Relaxed structures from a DFT study of the reaction GaCl3(g) → GaCl2* + Cl* (dissociative adsorption; GaCl2 goes to the N atom and Cl to the Al atom) at two bonded surface atoms (bare Al and bare N) on clean AlN(10-10)

They can include metastable forms and reference structures, such as a clean host or a free molecule. Learned potentials proposed many of the starting structures, and made any amorphous part.

A slab (Al48Cl3GaH16N48), relaxed in r2SCAN+rVV10 with the first 48 atoms held:
116
Lattice="12.4152 0 0 0 9.9456 0 0 0 25" pbc="T T F"
H 0 4.48 6
H 3.104 4.48 6
H 6.208 4.48 6
H 9.311 4.48 6
H 0 9.453 6
H 3.104 9.453 6
H 6.208 9.453 6
H 9.311 9.453 6
H 0 2.213 6.542
H 3.104 2.213 6.542
H 6.208 2.213 6.542
H 9.311 2.213 6.542
H 0 7.186 6.542
H 3.104 7.186 6.542
H 6.208 7.186 6.542
H 9.311 7.186 6.542
Al 0 0 7.501
Al 3.104 0 7.501
Al 6.208 0 7.501
Al 9.311 0 7.501
N 0 1.898 7.501
N 3.104 1.898 7.501
N 6.208 1.898 7.501
N 9.311 1.898 7.501
Al 0 4.973 7.501
Al 3.104 4.973 7.501
Al 6.208 4.973 7.501
Al 9.311 4.973 7.501
N 0 6.871 7.501
N 3.104 6.871 7.501
N 6.208 6.871 7.501
N 9.311 6.871 7.501
Al 1.552 2.486 8.397
Al 4.656 2.486 8.397
Al 7.76 2.486 8.397
Al 10.863 2.486 8.397
N 1.552 4.385 8.397
N 4.656 4.385 8.397
N 7.76 4.385 8.397
N 10.863 4.385 8.397
Al 1.552 7.459 8.397
Al 4.656 7.459 8.397
Al 7.76 7.459 8.397
Al 10.863 7.459 8.397
N 1.552 9.357 8.397
N 4.656 9.357 8.397
N 7.76 9.357 8.397
N 10.863 9.357 8.397
N 1.564 1.876 10.191
N 4.662 1.879 10.182
N 7.754 1.88 10.182
N 10.855 1.877 10.188
Al 1.552 4.935 10.2
Al 4.65 4.932 10.192
Al 7.766 4.933 10.192
Al 10.861 4.939 10.201
N 4.645 6.841 10.167
N 7.772 6.841 10.164
N 1.552 6.856 10.186
N 10.854 6.858 10.193
Al 1.558 9.914 10.215
Al 4.633 9.927 10.157
Al 7.783 9.927 10.158
Al 10.86 9.913 10.211
Al 6.215 7.407 11.013
N 6.204 9.301 10.956
Al 0.001 2.479 11.058
Al 3.124 2.483 11.086
Al 6.208 2.512 11.078
Al 9.295 2.491 11.08
N -0.001 4.368 11.088
N 3.102 4.37 11.088
N 6.208 4.378 11.064
N 9.312 4.379 11.092
Al 9.292 7.449 11.077
Al 3.11 7.451 11.052
Al 12.41 7.458 11.056
N 0.002 9.343 11.109
N 3.133 9.341 11.131
N 9.289 9.34 11.115
Al 6.206 9.944 12.643
N 6.218 6.806 12.814
N 0.003 1.853 12.905
N 3.132 1.855 12.916
N 6.205 1.858 12.884
N 9.294 1.863 12.896
Al 6.211 4.893 12.934
N 3.117 6.841 12.894
N 12.408 6.834 12.893
N 9.269 6.854 12.933
Al 3.12 4.913 12.958
Al 9.288 4.924 12.969
Al 12.412 4.924 12.96
Al 0.002 9.9 12.99
Al 3.126 9.919 13.004
Al 9.3 9.926 12.97
Al 1.566 2.594 13.542
Al 10.851 2.597 13.539
Al 4.702 7.47 13.538
Al 1.553 7.557 13.536
Al 10.848 7.561 13.545
Al 7.759 2.562 13.74
N 1.556 4.349 13.718
N 7.749 4.347 13.72
N 4.663 4.357 13.717
N 10.857 4.351 13.72
Al 7.69 7.483 13.667
N 4.806 9.282 13.746
N 7.634 9.326 13.675
N 10.841 9.314 13.744
Al 4.669 2.569 13.752
N 1.576 9.307 13.753
Ga 6.287 9.776 15.093
Cl 4.682 1.534 15.856
Cl 7.842 1.553 15.851
Cl 6.622 7.665 16.004

A slab (Al48Cl3GaH16N48), relaxed in r2SCAN+rVV10 with the first 48 atoms held:
116
Lattice="12.4152 0 0 0 9.9456 0 0 0 25" pbc="T T F"
H 0 4.48 6
H 3.104 4.48 6
H 6.208 4.48 6
H 9.311 4.48 6
H 0 9.453 6
H 3.104 9.453 6
H 6.208 9.453 6
H 9.311 9.453 6
H 0 2.213 6.542
H 3.104 2.213 6.542
H 6.208 2.213 6.542
H 9.311 2.213 6.542
H 0 7.186 6.542
H 3.104 7.186 6.542
H 6.208 7.186 6.542
H 9.311 7.186 6.542
Al 0 0 7.501
Al 3.104 0 7.501
Al 6.208 0 7.501
Al 9.311 0 7.501
N 0 1.898 7.501
N 3.104 1.898 7.501
N 6.208 1.898 7.501
N 9.311 1.898 7.501
Al 0 4.973 7.501
Al 3.104 4.973 7.501
Al 6.208 4.973 7.501
Al 9.311 4.973 7.501
N 0 6.871 7.501
N 3.104 6.871 7.501
N 6.208 6.871 7.501
N 9.311 6.871 7.501
Al 1.552 2.486 8.397
Al 4.656 2.486 8.397
Al 7.76 2.486 8.397
Al 10.863 2.486 8.397
N 1.552 4.385 8.397
N 4.656 4.385 8.397
N 7.76 4.385 8.397
N 10.863 4.385 8.397
Al 1.552 7.459 8.397
Al 4.656 7.459 8.397
Al 7.76 7.459 8.397
Al 10.863 7.459 8.397
N 1.552 9.357 8.397
N 4.656 9.357 8.397
N 7.76 9.357 8.397
N 10.863 9.357 8.397
N 1.553 1.88 10.176
N 4.655 1.874 10.171
N 7.755 1.879 10.182
N 10.863 1.877 10.18
Al 1.556 4.939 10.199
Al 4.653 4.948 10.181
Al 7.765 4.941 10.189
Al 10.867 4.937 10.201
N 1.557 6.846 10.18
N 4.657 6.848 10.175
N 7.748 6.849 10.188
N 10.862 6.847 10.182
Al 1.549 9.912 10.192
Al 4.654 9.911 10.192
Al 7.76 9.911 10.194
Al 10.863 9.909 10.197
Al 0.003 2.48 11.049
Al 9.31 2.481 11.048
Al 3.112 2.472 11.051
Al 6.193 2.465 11.059
N 0.008 4.365 11.097
N 3.124 4.363 11.101
N 6.197 4.359 11.07
N 9.309 4.367 11.092
Al 0.004 7.453 11.051
Al 3.114 7.46 11.058
Al 6.189 7.467 11.07
Al 9.306 7.454 11.052
N -0.001 9.338 11.085
N 3.099 9.341 11.07
N 6.208 9.345 11.077
N 9.311 9.338 11.085
N 0.002 1.853 12.886
N 3.096 1.861 12.852
N 6.194 1.858 12.887
N 9.31 1.852 12.883
Al 3.086 4.943 12.926
Al 6.255 4.944 12.859
N 0.003 6.82 12.89
N 3.118 6.827 12.869
N 6.176 6.831 12.91
N 9.303 6.822 12.892
Al 3.099 9.897 12.93
Al 6.201 9.893 12.943
Al 0.008 4.921 12.974
Al 9.314 4.923 12.967
Al 0.001 9.894 12.957
Al 9.309 9.894 12.957
Al 1.559 2.58 13.533
Al 7.752 2.576 13.523
Al 10.863 2.586 13.531
Al 1.565 7.56 13.528
Al 7.746 7.566 13.536
Al 10.863 7.562 13.531
Al 4.629 2.408 13.704
N 1.576 4.336 13.742
N 4.704 4.31 13.744
N 7.74 4.334 13.712
N 10.866 4.336 13.733
Al 4.625 7.575 13.703
N 1.554 9.311 13.712
N 7.754 9.316 13.715
N 10.862 9.313 13.721
N 4.648 9.353 13.696
Ga 5.055 4.593 15.552
Cl 4.253 6.751 15.881
Cl 4.307 2.308 15.955
Cl 6.593 4.611 17.02

A slab (Al48Cl3GaH16N48), relaxed in r2SCAN+rVV10 with the first 48 atoms held:
116
Lattice="12.4152 0 0 0 9.9456 0 0 0 25" pbc="T T F"
H 0 4.48 6
H 3.104 4.48 6
H 6.208 4.48 6
H 9.311 4.48 6
H 0 9.453 6
H 3.104 9.453 6
H 6.208 9.453 6
H 9.311 9.453 6
H 0 2.213 6.542
H 3.104 2.213 6.542
H 6.208 2.213 6.542
H 9.311 2.213 6.542
H 0 7.186 6.542
H 3.104 7.186 6.542
H 6.208 7.186 6.542
H 9.311 7.186 6.542
Al 0 0 7.501
Al 3.104 0 7.501
Al 6.208 0 7.501
Al 9.311 0 7.501
N 0 1.898 7.501
N 3.104 1.898 7.501
N 6.208 1.898 7.501
N 9.311 1.898 7.501
Al 0 4.973 7.501
Al 3.104 4.973 7.501
Al 6.208 4.973 7.501
Al 9.311 4.973 7.501
N 0 6.871 7.501
N 3.104 6.871 7.501
N 6.208 6.871 7.501
N 9.311 6.871 7.501
Al 1.552 2.486 8.397
Al 4.656 2.486 8.397
Al 7.76 2.486 8.397
Al 10.863 2.486 8.397
N 1.552 4.385 8.397
N 4.656 4.385 8.397
N 7.76 4.385 8.397
N 10.863 4.385 8.397
Al 1.552 7.459 8.397
Al 4.656 7.459 8.397
Al 7.76 7.459 8.397
Al 10.863 7.459 8.397
N 1.552 9.357 8.397
N 4.656 9.357 8.397
N 7.76 9.357 8.397
N 10.863 9.357 8.397
N 1.558 1.885 10.188
N 4.642 1.871 10.162
N 7.77 1.876 10.166
N 10.861 1.884 10.187
Al 1.561 4.936 10.218
Al 4.638 4.948 10.172
Al 10.858 4.935 10.219
Al 7.771 4.95 10.171
N 1.562 6.845 10.192
N 4.653 6.846 10.172
N 7.762 6.85 10.175
N 10.86 6.845 10.191
Al 1.553 9.912 10.196
Al 4.645 9.909 10.189
Al 7.766 9.913 10.185
Al 10.866 9.911 10.197
Al 6.195 2.45 11.015
N 6.208 4.343 11.008
Al 6.196 7.479 11.035
N 6.213 9.348 11.045
Al 0.005 2.482 11.059
Al 3.12 2.476 11.078
Al 9.305 2.483 11.052
N 3.133 4.368 11.134
N 9.278 4.372 11.143
N 12.414 4.367 11.112
Al 0.007 7.451 11.062
Al 3.123 7.453 11.09
Al 9.306 7.453 11.06
N 3.097 9.339 11.075
N 9.314 9.34 11.087
N 12.414 9.339 11.086
Al 6.197 4.957 12.736
N 6.201 1.851 12.794
N 6.213 6.828 12.823
N 0 1.857 12.895
N 3.12 1.868 12.899
N 9.299 1.878 12.896
N 0.001 6.822 12.907
N 3.141 6.818 12.924
N 9.286 6.817 12.923
Al 3.113 9.893 12.943
Al 6.192 9.899 12.902
Al 0.001 4.922 12.993
Al 3.128 4.932 13.01
Al 9.278 4.928 13.027
Al 0.004 9.894 12.958
Al 9.309 9.905 12.951
Al 7.71 2.514 13.531
Al 1.565 2.579 13.548
Al 10.864 2.589 13.548
Al 1.575 7.557 13.547
Al 7.727 7.601 13.523
Al 10.859 7.566 13.547
Al 4.69 2.425 13.713
Al 4.691 7.554 13.725
N 1.556 9.311 13.71
N 4.664 9.33 13.656
N 7.747 9.349 13.695
N 10.857 9.319 13.715
N 1.569 4.332 13.754
N 4.777 4.309 13.768
N 7.606 4.318 13.828
N 10.84 4.34 13.758
Ga 6.049 4.519 15.276
Cl 5.228 2.11 15.833
Cl 5.098 6.764 15.796
Cl 7.125 4.542 17.141
